Relaxed point defects in SSe3Be4 (I-42m)

Each is one defect in a periodic cell, named by the atoms that it adds and removes. Nearby atoms may have rearranged, and its site needn't be the most stable one. Unless it was free, the lattice is the bulk crystal's, which may come from another functional.

One S vacancy (Be24S5Se18, charge +2), relaxed in r2SCAN:
47
Lattice="2.5446 -7.6338 -5.0858 2.5446 7.6338 -5.0858 7.6338 -2.5446 5.0858" pbc="T T T"
Se 5.107 -2.569 -7.612
Se 7.652 -0.022 -7.616
Se 5.073 2.556 -7.611
Be 3.757 -3.767 -6.28
Be 6.393 -1.303 -6.291
Be 3.788 1.292 -6.291
Se 5.111 -5.084 -5.1
S 2.549 -2.534 -5.084
S 7.628 -2.537 -5.09
Se 5.105 0.007 -5.079
Se 10.179 -0.002 -5.071
Se 5.082 5.078 -5.067
Be 3.803 -1.317 -3.862
Be 8.829 -1.33 -3.857
Be 3.752 3.725 -3.855
Be 6.427 -3.744 -3.839
Be 6.419 1.324 -3.834
Be 4.111 -6.073 -3.511
Be 11.163 -4.109 -3.517
Se 2.556 0.02 -2.556
Se 10.162 2.518 -2.565
Se 7.612 5.065 -2.566
Se 7.637 -5.087 -2.546
Se 5.091 -2.545 -2.54
Se 10.166 -2.528 -2.536
Se 7.642 -0.003 -2.545
Se 5.086 2.545 -2.539
Be 8.623 -8.629 -1.579
Be 1.554 -1.558 -1.576
Be 6.324 -6.288 -1.214
Be 3.894 -3.858 -1.213
Be 8.932 -3.863 -1.217
Be 6.322 -1.225 -1.248
Be 3.897 1.208 -1.228
Be 8.968 1.184 -1.229
Be 6.277 3.88 -1.229
S 5.095 -5.088 0.008
Se 7.626 -2.545 -0.006
S 5.095 -0.009 -0.005
S 10.178 -0.023 -0.003
Se 7.626 2.539 -0.032
Be 8.978 -6.312 1.201
Be 6.331 -3.853 1.205
Be 3.867 -1.211 1.196
Be 8.939 -1.249 1.204
Be 6.295 1.231 1.214
Se 7.657 0.011 2.528

One S vacancy (Be24S5Se18, charge -2), loosely relaxed in r2SCAN:
47
Lattice="2.5446 -7.6338 -5.0858 2.5446 7.6338 -5.0858 7.6338 -2.5446 5.0858" pbc="T T T"
Se 5.054 -2.5 -7.731
Be 3.763 -3.752 -6.401
Be 6.402 -1.306 -6.405
Be 3.775 1.319 -6.392
Se 5.181 -4.991 -5.151
S 7.652 -2.523 -5.14
Se 5.075 -0.013 -5.127
Se 4.98 5.181 -5.072
Be 11.502 -3.772 -4.184
Be 3.789 -6.385 -4.137
Be 6.448 -3.738 -3.877
Be 8.893 -1.318 -3.881
Be 6.403 1.312 -3.9
Be 3.753 3.775 -3.885
Be 3.718 -1.278 -3.825
Se 5.082 -7.605 -2.611
Se 2.57 -5.094 -2.602
Se 7.65 -5.1 -2.554
Se 10.212 -2.583 -2.626
Se 5.083 -2.537 -2.557
Se 7.621 -0.023 -2.596
Se 5.084 2.535 -2.606
Se 2.498 0.012 -2.508
Se 10.163 2.592 -2.506
Be 6.352 -6.365 -1.267
Be 8.976 -3.856 -1.256
Be 3.82 -3.839 -1.264
Be 3.863 1.219 -1.291
Be 8.943 1.23 -1.304
Be 6.332 3.852 -1.317
Be 6.315 -1.23 -1.24
Be 0.753 -0.8 -0.439
Be 9.503 -9.417 -0.291
S 10.18 -0.007 -0.061
Se 7.544 2.446 -0.054
Se 7.758 -7.725 0.028
S 5.089 -5.103 -0.039
S 10.177 -5.077 -0.009
Se 7.643 -2.544 -0.019
S 5.068 -0.033 -0.009
Be 8.913 -6.279 1.278
Be 6.297 -3.878 1.264
Be 3.87 -1.292 1.267
Be 8.975 -1.201 1.26
Be 6.328 1.14 1.255
Se 5.117 -2.563 2.551
Se 7.648 -0.051 2.577

One S vacancy (Be24S5Se18, charge -1, atomic moments summing to 0.5 μB), loosely relaxed in r2SCAN:
47
Lattice="2.5446 -7.6338 -5.0858 2.5446 7.6338 -5.0858 7.6338 -2.5446 5.0858" pbc="T T T"
Se 5.088 -2.507 -7.706
Be 3.783 -3.736 -6.373
Be 6.406 -1.303 -6.372
Be 3.765 1.303 -6.357
Se 5.096 -5.041 -5.108
S 7.642 -2.533 -5.121
Se 5.065 -0.018 -5.086
S 7.626 2.54 -5.095
Se 5.03 5.115 -5.072
Be 3.586 -6.324 -4.061
Be 11.696 -3.738 -4.147
Be 6.426 -3.75 -3.866
Be 8.901 -1.323 -3.877
Be 6.404 1.302 -3.866
Be 3.717 -1.307 -3.808
Be 3.78 3.75 -3.846
Se 10.263 -2.57 -2.65
Se 5.014 -7.594 -2.629
Se 2.526 -5.066 -2.556
Se 7.642 -5.09 -2.552
Se 7.636 -0.029 -2.563
Se 5.082 -2.54 -2.542
Se 2.462 -0.025 -2.457
Se 5.088 2.514 -2.545
Se 10.157 2.572 -2.511
Se 7.673 5.103 -2.484
Be 6.302 -6.341 -1.274
Be 8.995 -3.847 -1.285
Be 8.942 1.2 -1.255
Be 6.343 3.851 -1.262
Be 3.831 -3.847 -1.231
Be 6.318 -1.235 -1.227
Be 3.842 1.209 -1.229
Be 0.91 -1.169 -0.994
Be 9.453 -9.08 -0.747
Se 7.691 -7.663 -0.008
S 10.175 -5.075 -0.012
Se 7.653 -2.555 -0.009
S 5.083 -0.019 0.014
S 10.178 -0.028 -0.011
Se 7.639 2.503 -0.001
Be 8.915 -6.289 1.244
Be 6.282 -3.849 1.264
Be 3.858 -1.25 1.281
Be 8.961 -1.232 1.27
Be 6.329 1.176 1.276
Se 7.65 -0.061 2.619

One S vacancy (Be24S5Se18, charge -3, atomic moments summing to 0.5 μB), loosely relaxed in r2SCAN:
47
Lattice="2.5446 -7.6338 -5.0858 2.5446 7.6338 -5.0858 7.6338 -2.5446 5.0858" pbc="T T T"
Se 5.072 -2.51 -7.693
Be 3.757 -3.774 -6.41
Be 6.422 -1.31 -6.394
Be 3.772 1.332 -6.392
Se 5.147 -5.029 -5.137
S 7.655 -2.533 -5.132
Se 5.095 -0.002 -5.141
Se 4.967 5.199 -5.089
Be 3.732 -6.444 -4.062
Be 11.545 -3.724 -4.086
Be 6.431 -3.759 -3.89
Be 3.736 -1.272 -3.865
Be 8.906 -1.317 -3.879
Be 6.408 1.324 -3.902
Be 3.755 3.79 -3.889
Se 5.093 -7.608 -2.587
Se 2.571 -5.065 -2.562
Se 7.642 -5.104 -2.561
Se 10.173 -2.583 -2.57
Se 5.079 -2.534 -2.568
Se 2.54 0.016 -2.585
Se 7.62 -0.015 -2.595
Se 5.083 2.543 -2.608
Be 3.844 1.217 -1.312
Be 8.944 1.259 -1.311
Be 6.35 3.871 -1.333
Be 6.366 -6.381 -1.249
Be 8.95 -3.861 -1.241
Be 3.801 -3.813 -1.247
Be 6.306 -1.224 -1.25
Be 0.723 -0.807 -0.465
Be 9.611 -9.582 -0.083
S 10.182 0.012 -0.072
Se 7.565 2.499 -0.056
Se 7.766 -7.756 0.005
S 5.085 -5.094 -0.048
S 10.173 -5.094 -0.018
Se 7.623 -2.541 -0.023
S 5.062 -0.018 -0.029
Be 3.855 -1.283 1.249
Be 8.975 -1.188 1.241
Be 6.351 1.174 1.214
Be 8.897 -6.314 1.261
Be 6.283 -3.873 1.261
Se 7.613 -5.064 2.528
Se 5.09 -2.549 2.503
Se 7.654 -0.007 2.505

One Se vacancy (Be24S6Se17, charge +2), relaxed in r2SCAN:
47
Lattice="2.5446 -7.6338 -5.0858 2.5446 7.6338 -5.0858 7.6338 -2.5446 5.0858" pbc="T T T"
Se 5.082 -2.547 -7.616
Se 7.626 0.012 -7.608
Se 5.105 2.538 -7.614
Be 6.713 -1.625 -6.595
Be 3.468 1.622 -6.6
Be 3.781 -3.815 -6.315
Se 5.087 -5.12 -5.094
S 7.644 -2.574 -5.071
Se 10.182 -0.014 -5.09
Be 3.757 -6.434 -3.867
Be 6.39 -3.821 -3.862
Be 11.525 -3.751 -3.869
Be 8.876 -1.315 -3.877
Be 3.786 3.794 -3.881
Be 3.461 -1.625 -3.583
Be 6.72 1.635 -3.582
Se 5.098 -2.543 -2.567
Se 2.553 0.016 -2.572
Se 7.625 -0.01 -2.567
Se 5.078 2.54 -2.564
Se 7.631 -5.09 -2.541
Se 10.185 -2.56 -2.532
Be 8.963 -8.953 -1.247
Be 6.348 -6.325 -1.224
Be 8.917 -3.853 -1.229
Be 3.856 -3.84 -1.211
Be 1.217 -1.217 -1.236
Be 6.287 -1.2 -1.225
Be 3.884 1.199 -1.222
Be 8.938 1.266 -1.236
Be 6.352 3.849 -1.232
S 5.118 -5.063 -0.018
S 10.159 -5.112 -0.022
Se 2.549 -2.524 -0.004
Se 7.625 -2.524 -0.023
S 5.096 0.008 0.007
S 10.161 0.022 0.006
Se 7.643 2.551 0.013
Be 8.925 -6.332 1.228
Be 6.343 -3.818 1.237
Be 3.882 -1.216 1.234
Be 8.92 -1.23 1.218
Be 6.322 1.23 1.25
Se 7.636 -5.082 2.532
Se 5.089 -2.54 2.542
Se 7.641 -0.005 2.537
S 7.636 -2.543 5.075

One Se vacancy (Be24S6Se17, charge -2), loosely relaxed in r2SCAN:
47
Lattice="2.5446 -7.6338 -5.0858 2.5446 7.6338 -5.0858 7.6338 -2.5446 5.0858" pbc="T T T"
Se 5.105 -2.488 -7.62
Be 3.795 -3.738 -6.344
Be 6.451 -1.251 -6.308
Be 4.276 1.759 -6.239
Se 5.086 -5.074 -5.115
S 7.646 -2.536 -5.068
Se 5.059 5.095 -5.058
Se 5.12 -0.009 -5.026
S 7.626 2.5 -5.043
S 2.578 2.565 -5.044
Be 3.238 -5.846 -4.007
Be 6.37 -3.757 -3.849
Be 11.508 -3.694 -3.843
Be 3.783 -1.372 -3.849
Be 8.911 -1.317 -3.834
Be 6.448 1.274 -3.803
Be 3.757 3.81 -3.816
Se 4.996 -7.524 -2.568
Se 7.65 -5.056 -2.554
Se 10.277 2.423 -2.563
Se 7.615 5.06 -2.579
Se 4.959 -2.693 -2.51
Se 10.316 -2.401 -2.514
Se 7.629 -0.056 -2.484
Se 2.538 -0.023 -2.548
Se 5.094 2.535 -2.523
Be 8.907 -8.97 -1.264
Be 9.035 -3.799 -1.274
Be 6.275 -6.318 -1.244
Be 3.403 -4.319 -1.161
Be 1.189 -1.26 -1.23
Be 6.24 -1.32 -1.24
Be 3.846 1.214 -1.23
Be 9.002 1.22 -1.219
Be 6.316 3.864 -1.223
Se 7.606 -7.636 -0.053
S 10.2 -5.082 -0.054
Se 7.639 -2.573 -0.003
S 5.07 -0.015 0.004
Se 7.652 2.558 0.008
Be 9.384 -6.779 1.063
Be 8.97 -1.227 1.222
Be 6.312 1.235 1.228
Be 6.357 -3.958 1.251
Be 3.783 -1.186 1.265
Se 7.628 -0.001 2.521
S 7.601 -2.516 5.038

One Se vacancy (Be24S6Se17, charge -3, atomic moments summing to 0.3 μB), loosely relaxed in r2SCAN:
47
Lattice="2.5446 -7.6338 -5.0858 2.5446 7.6338 -5.0858 7.6338 -2.5446 5.0858" pbc="T T T"
Se 5.089 -2.523 -7.626
Be 3.762 -3.776 -6.304
Be 6.433 -1.279 -6.327
Be 4.383 1.875 -6.137
Se 5.099 -5.09 -5.113
S 7.632 -2.549 -5.087
Se 5.116 -0.009 -5.061
Se 10.137 -0.006 -5.122
S 2.572 2.573 -5.066
Se 5.068 5.143 -5.051
S 7.661 2.511 -5.029
Be 3.218 -5.842 -4.046
Be 6.37 -3.757 -3.852
Be 3.791 -1.358 -3.866
Be 3.784 3.794 -3.857
Be 11.489 -3.721 -3.839
Be 8.892 -1.344 -3.841
Be 6.423 1.298 -3.844
Se 7.634 -5.078 -2.556
Se 2.54 -0.018 -2.554
Se 5.009 -7.544 -2.549
Se 4.985 -2.654 -2.53
Se 10.247 -2.471 -2.543
Se 7.63 -0.048 -2.508
Se 5.095 2.538 -2.528
Se 10.261 2.452 -2.544
Be 9.014 -3.819 -1.282
Be 6.252 -1.312 -1.26
Be 8.93 -8.948 -1.225
Be 6.276 -6.328 -1.232
Be 1.178 -1.239 -1.224
Be 3.859 1.221 -1.23
Be 8.988 1.222 -1.229
Be 6.318 3.869 -1.23
Be 3.391 -4.322 -1.013
S 10.187 -5.078 -0.047
Se 7.637 -2.565 -0.005
S 5.075 -0.019 -0.005
Se 7.638 2.544 -0.002
Be 9.435 -6.827 1.003
Be 8.976 -1.215 1.203
Be 6.308 1.227 1.218
Be 6.365 -3.937 1.274
Be 3.797 -1.176 1.283
Se 5.08 -2.555 2.517
Se 7.626 -0.007 2.508
S 7.596 -2.531 5.055

One interstitial S atom (Be24S7Se18, charge -2), relaxed in r2SCAN:
49
Lattice="2.5446 -7.6338 -5.0858 2.5446 7.6338 -5.0858 7.6338 -2.5446 5.0858" pbc="T T T"
Se 5.082 -2.55 -7.624
Se 7.611 -0.008 -7.599
Be 6.374 -1.325 -6.316
Be 3.809 1.334 -6.339
Be 3.822 -3.744 -6.183
S 7.612 -2.544 -5.129
Se 5.033 -0.031 -5.13
S 2.82 2.554 -5.056
S 2.592 -7.622 -5.043
Se 5.143 -5.053 -5.038
S 2.576 -2.549 -5.027
Be 6.346 1.322 -3.983
Be 3.815 -6.384 -3.852
Be 8.842 -1.321 -3.935
Be 6.46 -3.77 -3.813
Be 11.51 -3.665 -3.794
Be 3.753 -1.3 -3.809
Be 3.867 3.775 -3.822
Se 7.585 0.015 -2.866
Se 7.681 -5.165 -2.6
Se 2.571 -5.084 -2.576
Se 2.479 0.016 -2.579
Se 5.118 -2.518 -2.547
Se 10.135 -2.497 -2.508
Se 5.138 2.539 -2.525
Se 10.142 2.474 -2.479
Be 6.331 -6.306 -1.262
Be 8.978 -3.997 -1.253
Be 3.88 -3.828 -1.275
Be 3.764 1.244 -1.278
Be 6.338 3.958 -1.278
Be 8.98 -8.953 -1.166
Be 1.213 -1.234 -1.248
Be 6.401 -1.144 -1.184
Be 8.837 1.123 -1.12
S 5.042 -5.101 -0.063
Se 7.638 -7.632 -0.005
Se 7.627 -2.919 -0.019
Se 2.549 -2.539 -0.011
S 7.624 -0.058 -0.002
S 4.803 0.018 -0.05
Se 7.653 2.855 0.008
Be 6.431 1.128 1.122
Be 6.295 -3.994 1.249
Be 3.805 -1.204 1.215
Be 8.846 -1.16 1.16
Be 8.937 -6.304 1.262
Se 5.126 -2.494 2.482
Se 7.696 0.025 2.859

One interstitial Se atom (Be24S6Se19, charge -2), loosely relaxed in r2SCAN:
49
Lattice="2.5446 -7.6338 -5.0858 2.5446 7.6338 -5.0858 7.6338 -2.5446 5.0858" pbc="T T T"
S 5.115 -0.131 -10.044
Se 5.049 -2.625 -7.644
Be 4.05 1.224 -6.502
Be 6.35 -1.343 -6.362
Be 3.762 -3.842 -6.216
S 3.143 2.498 -5.381
Se 5.202 -5.087 -5.074
S 7.522 -2.463 -5.095
Se 5.136 -0.054 -5.108
S 7.621 2.518 -5.104
S 2.547 -2.522 -5.039
Se 10.067 -0.024 -4.955
Be 3.848 3.753 -3.965
Be 3.866 -6.433 -3.93
Be 6.418 1.302 -3.865
Be 6.452 -3.767 -3.814
Be 11.407 -3.817 -3.828
Be 3.749 -1.278 -3.838
Be 8.773 -1.344 -3.792
Se 2.693 -5.091 -2.701
Se 5.11 -7.639 -2.552
Se 2.494 0.051 -2.567
Se 5.102 2.585 -2.61
Se 7.705 -5.111 -2.549
Se 5.099 -2.523 -2.544
Se 10.176 -2.541 -2.499
Se 7.609 -0.02 -2.549
Se 10.156 2.525 -2.508
Se 10.017 -7.835 -1.912
Be 6.134 4.142 -1.387
Be 3.887 -3.86 -1.267
Be 3.861 1.275 -1.327
Be 6.344 -6.333 -1.241
Be 8.958 -3.861 -1.194
Be 1.23 -1.235 -1.232
Be 6.324 -1.193 -1.198
Be 9.201 0.924 -1.214
Be 8.81 -9.141 -0.915
Se 7.412 3.083 -0.188
S 5.057 0.094 -0.097
Se 7.552 -2.627 0.042
Se 2.625 -2.483 -0.032
Se 8.291 0.586 0.643
Be 6.39 1.46 0.897
Be 3.915 -1.11 1.164
Be 8.943 -6.31 1.259
Be 6.257 -3.904 1.268
Be 8.527 -1.267 1.568
Se 5.06 -2.438 2.469

One interstitial Se atom (Be24S6Se19, charge -1, atomic moments summing to 0.6 μB), relaxed in r2SCAN:
49
Lattice="2.5446 -7.6338 -5.0858 2.5446 7.6338 -5.0858 7.6338 -2.5446 5.0858" pbc="T T T"
Se 5.066 -2.511 -7.612
Be 4.077 1.193 -6.556
Be 3.735 -3.758 -6.323
Be 6.389 -1.329 -6.304
S 4.073 2.914 -5.606
Se 5.135 -5.081 -5.179
Se 5.079 -0.107 -5.084
S 7.514 2.53 -5.051
S 7.57 -2.519 -5.042
Se 10.044 0.011 -5.035
Be 3.892 -6.502 -4.053
Be 6.301 1.299 -3.862
Be 6.326 -3.741 -3.821
Be 11.455 -3.74 -3.809
Be 3.706 -1.352 -3.84
Be 8.771 -1.291 -3.787
Be 3.906 3.874 -3.822
Se 2.704 -5.201 -2.926
Se 5.081 -7.591 -2.507
Se 7.555 -5.047 -2.505
Se 4.967 -2.583 -2.498
Se 10.125 -2.494 -2.496
Se 2.483 -0.014 -2.542
Se 7.486 -0.01 -2.539
Se 10.123 2.492 -2.511
Se 5.096 2.566 -2.497
Se 7.584 5.1 -2.49
Be 3.869 1.238 -1.278
Be 8.675 1.315 -1.257
Be 6.22 -6.263 -1.189
Be 8.896 -3.836 -1.2
Be 1.204 -1.253 -1.209
Be 6.213 -1.247 -1.213
Be 6.228 3.927 -1.182
Be 8.82 -8.967 -1.116
Be 3.569 -3.948 -1.14
S 10.111 -5.083 -0.003
Se 7.464 -2.638 0.034
S 5.113 0.084 0.024
Se 7.506 2.676 0.049
S 10.134 5.046 -0.024
Se 2.651 -2.24 0.131
Se 9.438 0.139 0.327
Be 8.905 -6.362 1.218
Be 6.204 -3.931 1.283
Be 3.951 -1.063 1.327
Be 6.274 1.288 1.292
Be 8.608 -1.409 1.437
Se 7.446 -0.004 2.714

One interstitial Be atom (Be25S6Se18, charge +2), loosely relaxed in r2SCAN:
49
Lattice="2.5446 -7.6338 -5.0858 2.5446 7.6338 -5.0858 7.6338 -2.5446 5.0858" pbc="T T T"
Se 5.068 -2.55 -7.639
Be 3.874 1.215 -6.444
Be 3.748 -3.779 -6.232
Be 6.489 -1.242 -6.248
Se 5.085 -5.098 -5.093
S 7.628 -2.555 -5.091
Se 5.074 -0.013 -5.091
S 7.626 2.531 -5.102
Be 3.764 -6.402 -3.852
Be 11.493 -3.697 -3.862
Be 8.861 -1.313 -3.864
Be 6.418 1.321 -3.874
Be 3.87 3.777 -3.858
Be 6.384 -3.773 -3.846
Be 3.758 -1.344 -3.848
Se 5.076 -7.641 -2.563
Se 2.541 -5.085 -2.557
Se 7.612 -5.093 -2.554
Se 5.075 -2.554 -2.555
Se 10.157 -2.556 -2.552
Se 7.61 -0.023 -2.574
Se 2.538 -0.023 -2.547
Se 5.088 2.522 -2.548
Be 8.942 1.212 -1.371
Be 1.216 -1.245 -1.251
Be 6.295 -1.24 -1.256
Be 6.225 3.946 -1.333
Be 8.863 -9.038 -1.161
Be 6.299 -6.32 -1.25
Be 3.871 -3.876 -1.245
Be 8.934 -3.885 -1.242
Be 3.84 1.214 -1.244
Se 7.626 -7.637 -0.016
S 10.157 -5.092 -0.003
Se 7.606 -2.567 -0.024
Se 2.547 -2.547 -0.022
S 5.064 -0.017 -0.024
S 10.129 0.026 0.03
Se 7.639 2.517 -0.017
Be 8.942 -6.33 1.224
Be 6.303 -3.892 1.214
Be 8.924 -1.355 1.232
Be 3.847 -1.228 1.225
Be 6.197 1.211 1.222
Be 8.93 1.221 1.233
Se 7.635 -5.094 2.516
Se 5.086 -2.555 2.52
Se 7.61 -0.005 2.522
S 7.635 -2.548 5.074

S in place of one Be atom (Be23S7Se18, charge -2), loosely relaxed in r2SCAN:
48
Lattice="2.5446 -7.6338 -5.0858 2.5446 7.6338 -5.0858 7.6338 -2.5446 5.0858" pbc="T T T"
S 5.114 0.783 -9.341
Se 5.124 -2.461 -7.617
Se 5.019 2.644 -7.461
Be 3.867 -3.759 -6.291
Be 6.507 -1.273 -6.316
Be 3.73 1.387 -6.247
Se 5.171 -5.014 -5.077
S 2.571 -2.563 -5.057
Se 5.109 0.018 -5.078
Se 10.149 -0.003 -5.065
S 7.639 2.541 -5.054
S 7.674 -2.521 -5.035
Be 6.447 -3.771 -3.861
Be 3.826 -1.322 -3.855
Be 8.865 -1.296 -3.796
Be 6.402 1.338 -3.826
Be 3.762 3.816 -3.818
Be 11.672 -3.476 -3.734
Se 10.161 2.416 -2.65
Se 2.622 -0.003 -2.565
Se 5.125 -7.604 -2.482
Se 7.635 -5.095 -2.489
Se 5.112 -2.551 -2.514
Se 7.605 0.007 -2.497
Se 5.086 2.559 -2.535
Se 7.582 5.102 -2.537
Se 10.111 -2.52 -2.421
Be 1.442 -1.468 -1.459
Be 6.305 -6.355 -1.204
Be 3.886 -3.867 -1.181
Be 8.935 -3.882 -1.168
Be 6.292 -1.22 -1.185
Be 8.902 1.249 -1.174
Be 3.866 1.286 -1.17
Be 6.322 3.858 -1.193
Be 9.039 -9.008 -1.07
S 10.022 4.415 -0.635
Se 2.597 -2.554 0.039
S 5.069 -0.008 0.046
Se 7.612 -2.545 0.065
S 10.126 0.03 0.083
Se 7.562 2.517 0.085
Be 8.979 -6.403 1.232
Be 6.273 -3.859 1.29
Be 3.816 -1.182 1.329
Be 8.934 -1.226 1.309
Be 6.297 1.194 1.294
Se 7.651 -0.02 2.633

S in place of one Be atom (Be23S7Se18, charge -4), loosely relaxed in r2SCAN:
48
Lattice="2.5446 -7.6338 -5.0858 2.5446 7.6338 -5.0858 7.6338 -2.5446 5.0858" pbc="T T T"
Se 5.162 -2.405 -7.578
Se 5.202 2.607 -7.255
Be 3.924 -3.724 -6.35
Be 6.492 -1.248 -6.287
Be 3.779 1.453 -6.191
Se 9.971 0.03 -5.213
Se 5.225 -4.986 -5.098
S 2.644 -2.618 -5.113
S 7.666 -2.474 -5.037
Se 5.088 0.012 -5.013
S 7.667 2.574 -4.994
S 2.521 2.659 -4.984
S 2.418 -6.404 -4.751
Be 6.457 -3.726 -3.876
Be 11.979 -3.044 -3.849
Be 3.783 -1.338 -3.819
Be 8.853 -1.245 -3.816
Be 6.425 1.329 -3.786
Be 3.783 3.875 -3.802
Se 5.053 -7.599 -2.567
Se 7.593 -5.058 -2.479
Se 5.117 -2.53 -2.498
Se 10.232 -2.447 -2.492
Se 2.536 0.019 -2.528
Se 7.649 0.056 -2.489
Se 5.08 2.577 -2.55
Se 7.702 5.04 -2.52
Be 1.357 -1.539 -1.451
Be 8.881 -8.831 -1.256
Be 6.169 -6.28 -1.254
Be 9.039 -3.886 -1.23
Be 6.342 -1.182 -1.231
Be 3.864 1.283 -1.188
Be 6.292 3.87 -1.184
Be 3.934 -3.807 -1.058
Be 9.182 1.777 -0.972
S 9.859 3.633 -0.45
Se 7.683 -2.53 0.003
S 5.03 -0.056 0.024
Se 2.66 -2.519 0.084
Se 7.3 2.479 0.073
Be 9.302 -6.977 1.019
Be 6.162 1.196 1.245
Be 6.462 -3.948 1.288
Be 8.939 -1.158 1.262
Be 3.856 -1.215 1.364
Se 7.88 -5.359 2.193
Se 7.617 0.083 2.495

S in place of one Be atom (Be23S7Se18, charge -1, atomic moments summing to 0.7 μB), relaxed in r2SCAN:
48
Lattice="2.5446 -7.6338 -5.0858 2.5446 7.6338 -5.0858 7.6338 -2.5446 5.0858" pbc="T T T"
S 5.506 0.583 -8.961
Se 5.122 -2.533 -7.579
Se 7.75 -0.056 -7.464
Se 5.015 2.666 -7.415
Be 3.836 -3.79 -6.267
Be 6.475 -1.344 -6.259
Be 3.728 1.369 -6.223
Se 5.158 -5.035 -5.071
S 2.564 -2.561 -5.054
Se 10.257 -0.069 -5.05
Se 5.099 -0.005 -5.067
S 7.646 2.533 -5.067
S 7.678 -2.555 -5.018
Be 6.422 -3.789 -3.844
Be 3.795 -1.323 -3.833
Be 8.88 -1.324 -3.8
Be 6.406 1.321 -3.833
Be 3.758 3.797 -3.816
Be 11.699 -3.535 -3.663
Se 2.569 0.009 -2.561
Se 10.148 2.463 -2.623
Se 7.545 5.065 -2.627
Se 7.644 -5.103 -2.497
Se 5.1 -2.545 -2.513
Se 7.623 0.002 -2.522
Se 5.09 2.546 -2.55
Se 10.148 -2.517 -2.443
Be 8.861 -8.957 -1.405
Be 1.275 -1.334 -1.424
Be 6.374 -6.335 -1.17
Be 8.954 -3.886 -1.194
Be 3.884 -3.821 -1.16
Be 6.302 -1.219 -1.21
Be 8.907 1.241 -1.19
Be 3.846 1.286 -1.196
Be 6.31 3.839 -1.202
S 9.901 4.749 -0.523
Se 2.499 -2.485 0.015
Se 7.628 -2.548 0.03
S 5.069 0.006 0.009
Se 7.591 2.531 0.044
S 10.13 0.029 0.069
Be 6.296 -3.873 1.232
Be 3.803 -1.177 1.236
Be 6.301 1.227 1.237
Be 9.005 -6.374 1.253
Be 8.93 -1.218 1.274
Se 7.63 0.017 2.558

S in place of one Be atom (Be23S7Se18, charge -3, atomic moments summing to 0.7 μB), loosely relaxed in r2SCAN:
48
Lattice="2.5446 -7.6338 -5.0858 2.5446 7.6338 -5.0858 7.6338 -2.5446 5.0858" pbc="T T T"
Se 5.183 -2.433 -7.563
Be 3.908 -3.727 -6.325
Be 6.522 -1.239 -6.276
Be 3.775 1.468 -6.287
Se 5.202 -4.965 -5.072
S 2.634 -2.518 -5.133
Se 5.107 0.073 -5.061
S 7.697 -2.461 -5.02
S 2.53 2.656 -5.028
S 2.63 -6.866 -4.638
Be 6.464 -3.711 -3.865
Be 3.801 -1.263 -3.844
Be 8.9 -1.233 -3.795
Be 6.432 1.366 -3.809
Be 3.792 3.853 -3.823
Be 11.887 -3.355 -3.742
Se 5.138 -7.615 -2.504
Se 7.605 -5.053 -2.46
Se 2.568 -4.998 -2.454
Se 5.125 -2.483 -2.537
Se 10.21 -2.468 -2.491
Se 2.544 0.029 -2.522
Se 7.674 0.099 -2.493
Se 5.079 2.574 -2.543
Se 7.702 5.053 -2.49
Be 1.344 -1.51 -1.426
Be 6.283 -6.324 -1.212
Be 3.91 -3.843 -1.216
Be 8.998 -3.826 -1.234
Be 6.335 -1.145 -1.233
Be 3.848 1.297 -1.167
Be 6.297 3.857 -1.169
Be 9.025 -8.937 -1.103
Be 9.039 1.62 -1.052
S 9.793 3.599 -0.489
Se 7.62 -7.62 -0.042
S 5.104 -5.063 0.016
Se 2.657 -2.569 0.032
Se 7.662 -2.474 -0.002
S 5.019 -0.055 0.036
Se 7.289 2.437 0.115
Be 9.094 -6.436 1.098
Be 6.372 -3.854 1.215
Be 8.954 -1.151 1.271
Be 6.153 1.153 1.309
Be 3.862 -1.242 1.357
Se 7.777 -5.217 2.188
Se 7.636 0.037 2.577

Se in place of one Be atom (Be23S6Se19, charge +2), loosely relaxed in r2SCAN:
48
Lattice="2.5446 -7.6338 -5.0858 2.5446 7.6338 -5.0858 7.6338 -2.5446 5.0858" pbc="T T T"
Se 5.098 -2.531 -7.65
Se 7.815 -0.108 -7.466
Se 4.982 2.72 -7.469
Be 3.714 -3.708 -6.377
Be 6.365 -1.361 -6.261
Be 3.712 1.27 -6.256
Se 5.256 -4.922 -5.216
S 2.554 -2.526 -5.091
S 7.662 -2.535 -5.082
Se 5.097 0.006 -5.084
Se 5.058 5.112 -5.08
Be 3.758 3.753 -3.855
Se 3.771 -6.402 -3.84
Be 11.407 -3.844 -3.847
Be 6.49 -3.692 -3.769
Be 3.775 -1.309 -3.845
Be 8.873 -1.308 -3.829
Be 6.428 1.314 -3.846
Se 10.19 -2.543 -2.551
Se 7.636 -0.005 -2.554
Se 5.091 2.544 -2.57
Se 10.159 2.51 -2.575
Se 7.602 5.07 -2.579
Se 7.652 -5.083 -2.533
Se 5.099 -2.525 -2.538
Se 2.539 -0.001 -2.547
Be 8.891 -8.943 -1.326
Be 1.235 -1.288 -1.327
Be 3.928 1.168 -1.304
Be 3.945 -3.781 -1.16
Be 8.958 -3.838 -1.23
Be 6.338 -1.217 -1.235
Be 8.936 1.204 -1.241
Be 6.307 3.845 -1.244
Be 6.405 -6.236 -1.149
S 9.965 4.87 -0.219
Se 7.675 -7.655 0.01
S 5.1 -5.08 0.008
Se 7.637 -2.538 -0.001
S 5.089 -0.002 -0.006
S 10.159 0 0.008
Se 7.591 2.501 -0.019
Be 8.934 -6.262 1.173
Be 6.331 -3.85 1.22
Be 3.905 -1.262 1.168
Be 8.943 -1.229 1.238
Be 6.303 1.212 1.242
Se 7.631 -0.003 2.543
